Relaxed structures from a DFT study of the aqueous equilibrium [Sn(OH)4(H2O)2] + C2H5NO2 ⇌ [Sn(C2H4NO2)(OH)3(H2O)] + 2 H2O; ligand, in any protonation state: glycinate

They can include metastable forms and fragments. Learned potentials proposed many of the starting structures.

A dissolved species (2 C, 9 H, 1 N, 6 O and 1 Sn atoms, singlet), relaxed in B3LYP-D4 in a continuum of water:
19
pbc="F F F"
Sn 0.41 0.623 -0.648
N -0.867 0.261 1.154
C -1.756 -0.896 0.939
C -1.265 -1.811 -0.183
O -0.344 -1.348 -0.966
O -1.775 -2.925 -0.318
H -0.247 0.102 1.953
H -1.406 1.106 1.364
H -1.866 -1.489 1.857
H -2.753 -0.538 0.643
O -1.139 1.39 -1.698
O 1.689 0.446 -2.196
O 1.903 -0.61 0.635
O 1.152 2.236 0.322
H -1.031 2.344 -1.832
H 2.551 0.11 -1.902
H 2.751 -0.161 0.798
H 2.127 -1.484 0.272
H 1.867 2.644 -0.192

A dissolved species (2 C, 11 H, 1 N, 7 O and 1 Sn atoms, singlet), relaxed in B3LYP-D4 in a continuum of water:
22
pbc="F F F"
Sn 0.867 -1.032 0.667
N -1.955 1.337 -0.315
C -0.884 2.341 -0.517
C 0.449 1.71 -0.911
O 0.508 0.42 -0.927
O 1.38 2.461 -1.208
H -2.171 0.836 -1.186
H -2.821 1.787 0.003
H -1.193 3.056 -1.291
H -0.746 2.89 0.426
O 1.868 0.338 1.781
O 2.398 -1.735 -0.465
O -0.538 -2.222 -0.762
O 0.86 -2.683 1.85
O -0.908 -0.386 1.458
H 2.588 -1.112 -1.183
H 2.799 0.379 1.512
H -1.476 -1.132 1.707
H -0.894 -1.656 -1.469
H 1.611 -3.258 1.635
H -0.086 -2.952 -1.219
H -1.655 0.614 0.414

A dissolved species (2 C, 7 H, 1 N, 5 O and 1 Sn atoms, singlet), relaxed in B3LYP-D4 in a continuum of water:
16
pbc="F F F"
Sn 0.419 0.104 -0.978
N 0.256 0.625 1.198
C -0.728 -0.251 1.862
C -1.693 -0.884 0.864
O -2.709 -1.444 1.26
O -1.364 -0.827 -0.398
H 1.175 0.558 1.647
H -0.03 1.608 1.26
H -1.305 0.298 2.618
H -0.201 -1.076 2.362
O 0 -0.584 -2.823
O 2.112 -0.86 -0.535
O 0.51 2.073 -1.309
H 0.471 2.269 -2.26
H 0.647 -0.251 -3.465
H 2.438 -1.358 -1.303

A dissolved species (2 C, 9 H, 1 N, 6 O and 1 Sn atoms, singlet), relaxed in B3LYP-D4 in a continuum of water:
19
pbc="F F F"
Sn 0.143 -0.453 0.867
N -0.469 1.357 -0.296
C 0.451 1.593 -1.425
C 1.284 0.36 -1.775
O 1.278 -0.622 -0.931
O 1.942 0.354 -2.816
H -1.427 1.209 -0.63
H -0.498 2.167 0.33
H -0.097 1.912 -2.322
H 1.16 2.39 -1.158
O 0.674 -2.311 1.441
O -1.42 -0.067 2.094
O -1.442 -1.418 -0.532
O 1.673 0.521 1.762
H -1.507 -0.76 2.767
H -2.174 -1.852 -0.06
H 1.487 0.669 2.702
H 0.032 -2.971 1.135
H -1.09 -2.081 -1.151

A dissolved species with 12 outer waters (2 C, 33 H, 1 N, 18 O and 1 Sn atoms, singlet), relaxed in B3LYP-D4 in a continuum of water:
55
pbc="F F F"
Sn 0.203 0.432 -0.087
N -0.233 2.43 -0.924
C 0.458 2.631 -2.209
C 1.517 1.571 -2.512
O 1.574 0.539 -1.727
O 2.253 1.715 -3.487
H -1.257 2.538 -1.04
H 0.083 3.12 -0.225
H -0.271 2.589 -3.031
H 0.944 3.616 -2.243
O 0.501 -1.525 0.373
O -1.389 0.636 1.19
O -1.178 -0.17 -1.696
O 1.708 1.162 1.095
H -1.338 -0.054 1.878
H -2.118 -0.199 -1.365
H 1.538 0.964 2.044
H 1.425 -1.839 0.226
H -0.967 -1.052 -2.144
O 4.093 0.068 0.533
H 4.438 0.519 -0.251
H 3.221 0.515 0.728
O 3.096 -2.368 -0.091
H 3.564 -1.522 0.142
H 3.487 -3.059 0.464
O -0.552 -2.472 -2.807
H 0.436 -2.408 -2.792
H -0.78 -3.028 -2.03
O -0.899 2.645 3.033
H -0.238 2.106 3.514
H -1.178 2.024 2.318
O 1.074 3.848 1.397
H 0.338 3.619 2.008
H 1.506 2.971 1.277
O -0.378 -1.542 2.942
H 0.019 -1.726 2.054
H -0.526 -2.402 3.363
O -3.094 2.588 -1.481
H -3.422 1.722 -1.165
H -3.59 3.244 -0.968
O -3.509 0.004 -0.382
H -3.747 -0.945 -0.237
H -2.877 0.228 0.347
O 1.011 0.655 3.779
H 0.546 -0.204 3.626
H 1.671 0.483 4.466
O -1.234 -3.432 -0.293
H -0.586 -2.734 0.013
H -0.949 -4.261 0.119
O -3.855 -2.683 0.048
H -2.924 -2.996 -0.071
H -4.365 -3.143 -0.636
O 2.171 -2.009 -2.709
H 2.548 -2.351 -1.87
H 2.034 -1.06 -2.499
